Relaxed surfaces of TiTa2N3 (P63/mmc)

Miller indices refer to the conventional cell with roughly a = 3.0 Å, c = 16.4 Å. A slab's termination, or an adsorbate's site, needn't be the most stable one. Unless it was free, the lattice is the bulk crystal's, which may come from another functional.

A (10-10) slab (24 N, 16 Ta and 8 Ti atoms, net moment 0.5 μB), relaxed in r2SCAN:
48
Lattice="2.9688 0 0 0 16.2138 0 0 0 26.0412" pbc="T T F"
Ta 1.484 10.719 7.648
Ta 1.484 13.601 7.648
N 0 9.369 8.325
N 0 14.951 8.325
N 0 12.16 8.468
Ti 1.484 8.212 9.263
Ti 1.484 16.108 9.263
N 0 1.221 9.935
N 0 6.886 9.935
Ta 0 10.735 10.13
Ta 0 13.585 10.129
N 0 4.053 10.165
Ta 1.484 2.615 10.757
Ta 1.484 5.492 10.757
N 1.484 9.382 10.927
N 1.484 14.939 10.927
N 1.484 12.16 10.985
Ti 0 0.03 11.748
Ti 0 8.077 11.748
N 1.484 1.291 12.535
N 1.484 4.054 12.523
N 1.484 6.816 12.535
Ta 1.484 10.726 12.692
Ta 1.484 13.595 12.692
Ta 0 2.619 13.349
Ta 0 5.488 13.349
N 0 9.397 13.506
N 0 12.16 13.519
N 0 14.923 13.506
Ti 1.484 8.137 14.294
Ti 1.484 16.184 14.293
N 0 1.275 15.115
N 0 4.053 15.056
N 0 6.832 15.114
Ta 0 10.722 15.284
Ta 0 13.599 15.284
Ta 1.484 2.629 15.912
Ta 1.484 5.479 15.912
N 1.484 12.16 15.877
N 1.484 9.327 16.107
N 1.484 14.993 16.106
Ti 0 0.105 16.779
Ti 0 8.001 16.778
N 1.484 4.054 17.573
N 1.484 1.263 17.717
N 1.484 6.845 17.716
Ta 0 2.613 18.393
Ta 0 5.495 18.393

A (20-21) slab (48 N, 32 Ta and 16 Ti atoms, net moment 0.6 μB), relaxed in r2SCAN with the first 42 atoms held:
96
Lattice="2.9688 0 0 1.4844 32.5293 0 0 0 26.9676" pbc="T T F"
N 1.484 30.725 11.295
Ta 1.484 10.215 11.388
Ta 2.969 2.066 11.601
Ta 1.484 13.081 11.615
Ti 2.969 23.838 11.608
Ta 2.969 4.932 11.829
N 1.484 16.951 11.922
N 2.969 8.802 12.135
N 1.484 19.73 12.142
Ti 2.969 31.92 12.249
N 2.969 11.58 12.356
N 1.484 22.508 12.362
N 2.969 14.359 12.576
Ta 1.484 26.378 12.669
Ti 1.484 7.472 12.89
Ta 2.969 18.229 12.883
Ta 1.484 29.244 12.897
Ta 2.969 21.095 13.11
N 2.969 0.585 13.203
N 2.969 3.363 13.424
N 2.969 24.965 13.417
Ti 1.484 15.553 13.53
N 2.969 6.142 13.644
N 2.969 27.743 13.637
N 2.969 30.522 13.858
Ta 2.969 10.012 13.951
Ta 1.484 1.863 14.164
Ta 2.969 12.878 14.178
Ti 1.484 23.635 14.171
Ta 1.484 4.729 14.392
N 2.969 16.748 14.485
N 1.484 8.599 14.698
N 2.969 19.526 14.705
Ti 1.484 31.716 14.812
N 1.484 11.377 14.919
N 2.969 22.305 14.925
N 1.484 14.156 15.139
Ta 2.969 26.175 15.232
Ta 1.484 18.026 15.446
Ti 2.969 7.269 15.453
Ta 2.969 29.041 15.46
Ta 1.484 20.892 15.673
N 2.969 14.842 7.664
Ta 1.484 26.758 7.679
Ta 1.484 29.67 7.915
N 2.969 25.355 8.262
Ti 1.484 15.766 8.409
N 2.969 28.15 8.591
N 2.969 30.964 8.712
Ta 2.969 10.363 8.939
Ta 2.969 13.337 9.073
Ti 1.484 24.116 9.123
N 2.969 17.148 9.377
N 1.484 8.961 9.53
N 2.969 22.754 9.745
N 1.484 11.773 9.794
N 2.969 19.928 9.808
Ti 1.484 32.053 9.763
N 1.484 14.565 10.037
Ta 2.969 26.592 10.14
Ta 1.484 18.446 10.281
Ti 2.969 7.73 10.409
Ta 2.969 29.442 10.367
Ta 1.484 21.309 10.501
N 1.484 0.763 10.602
N 1.484 25.179 10.845
Ti 2.969 15.792 10.933
N 1.484 6.376 11.048
N 1.484 3.545 11.121
N 1.484 27.949 11.098
N 1.484 0.385 15.775
N 1.484 27.562 15.938
N 1.484 3.158 15.964
N 1.484 24.734 16.015
N 1.484 5.927 16.216
Ti 2.969 15.351 16.232
N 1.484 30.345 16.465
Ta 1.484 9.775 16.572
Ti 2.969 23.381 16.649
Ta 2.969 1.666 16.696
Ta 1.484 12.612 16.655
Ta 2.969 4.513 16.922
N 1.484 16.525 17.134
N 2.969 11.186 17.241
N 1.484 19.341 17.218
N 2.969 8.344 17.325
Ti 2.969 31.58 17.298
N 1.484 22.147 17.527
Ti 1.484 6.982 17.94
Ta 2.969 17.823 17.9
Ta 2.969 20.751 18.12
N 2.969 0.139 18.348
N 2.969 2.953 18.473
N 2.969 5.745 18.802
Ta 1.484 1.431 19.148
Ta 1.484 4.341 19.385

A (10-11) slab (30 N, 20 Ta and 10 Ti atoms, net moment 1.6 μB), relaxed in r2SCAN with the first 24 atoms held:
60
Lattice="2.9688 0 0 1.4844 16.4163 0 0 0 28.6549" pbc="T T F"
N 2.969 10.936 12.092
N 1.484 16.325 12.079
Ti 1.484 6.799 12.304
N 2.969 2.661 12.515
N 2.969 13.689 12.529
N 2.969 5.414 12.952
Ta 1.484 1.107 13.137
Ta 1.484 3.947 13.587
Ta 2.969 9.248 13.56
Ti 1.484 14.806 13.573
Ta 2.969 12.088 14.01
N 1.484 7.781 14.195
N 1.484 10.534 14.631
N 2.969 15.922 14.618
Ti 2.969 6.396 14.843
N 1.484 2.259 15.055
N 1.484 13.287 15.068
N 1.484 5.011 15.491
Ta 2.969 0.704 15.676
Ta 2.969 3.544 16.126
Ta 1.484 8.846 16.099
Ti 2.969 14.403 16.113
Ta 1.484 11.685 16.55
N 2.969 7.378 16.734
N 2.969 14.559 7.676
Ti 1.484 15.421 8.49
Ta 2.969 10.008 8.601
Ta 2.969 12.95 8.964
N 1.484 8.567 9.081
N 1.484 0.305 9.56
N 1.484 11.339 9.57
Ti 2.969 7.267 9.851
N 1.484 14.095 10.023
N 1.484 3.045 10.204
N 1.484 5.864 10.357
Ta 2.969 1.532 10.558
Ta 2.969 4.371 11.002
Ta 1.484 9.663 11.036
Ti 2.969 15.245 11.009
Ta 1.484 12.492 11.487
N 2.969 8.197 11.647
N 2.969 10.147 17.135
N 1.484 15.471 17.182
Ti 1.484 6.016 17.428
N 2.969 1.838 17.565
N 2.969 12.889 17.642
N 2.969 4.596 18.036
Ta 1.484 0.283 18.188
Ta 1.484 3.126 18.629
Ta 2.969 8.395 18.696
Ti 1.484 13.98 18.811
Ta 2.969 11.218 18.999
N 1.484 6.93 19.359
N 1.484 9.756 19.461
Ti 2.969 5.516 19.844
N 2.969 15.083 19.784
N 1.484 1.463 20.048
N 1.484 4.214 20.602
Ta 1.484 16.322 20.63
Ta 2.969 2.779 21.07

A (10-12) slab (30 N, 20 Ta and 10 Ti atoms, net moment 0.2 μB), relaxed in r2SCAN:
60
Lattice="2.9688 0 0 0 17.0096 0 0 0 27.2051" pbc="T T F"
N 1.484 0.964 7.638
Ta 0 10.699 7.992
N 1.484 9.215 8.248
N 1.484 3.602 8.519
Ta 0 1.999 8.642
Ti 1.484 16.376 8.579
Ti 0 7.815 8.79
Ta 0 13.588 8.837
N 1.484 6.352 9.064
N 1.484 11.865 9.149
Ta 0 4.76 9.473
N 0 0.165 9.864
N 1.484 14.536 9.965
Ta 1.484 9.988 10.354
N 0 8.433 10.718
N 0 2.824 10.759
Ti 0 15.451 11.03
Ta 1.484 1.193 11.125
Ti 1.484 6.924 11.11
Ta 1.484 12.714 11.217
N 0 5.483 11.571
N 0 11.087 11.6
Ta 1.484 3.94 11.976
N 1.484 16.373 12.323
N 0 13.753 12.423
Ta 0 9.181 12.79
N 1.484 2.048 13.189
N 1.484 7.64 13.173
Ta 0 0.409 13.552
Ti 0 6.173 13.603
Ti 1.484 14.678 13.603
Ta 0 11.937 13.653
N 1.484 4.706 14.032
N 1.484 10.298 14.016
Ta 0 3.165 14.415
N 0 15.602 14.782
N 1.484 12.982 14.882
Ta 1.484 8.406 15.229
N 0 1.259 15.605
N 0 6.863 15.634
Ta 1.484 16.642 15.988
Ti 1.484 5.422 16.095
Ta 1.484 11.153 16.08
Ti 0 13.905 16.176
N 0 9.522 16.446
N 0 3.914 16.488
Ta 1.484 2.358 16.851
N 1.484 14.82 17.241
N 0 12.182 17.342
Ta 0 7.586 17.732
N 1.484 0.481 18.056
N 1.484 5.994 18.141
Ti 0 4.532 18.415
Ta 0 15.767 18.368
Ta 0 10.347 18.563
Ti 1.484 12.979 18.627
N 1.484 8.744 18.686
N 1.484 3.131 18.957
Ta 0 1.647 19.213
N 1.484 11.382 19.567
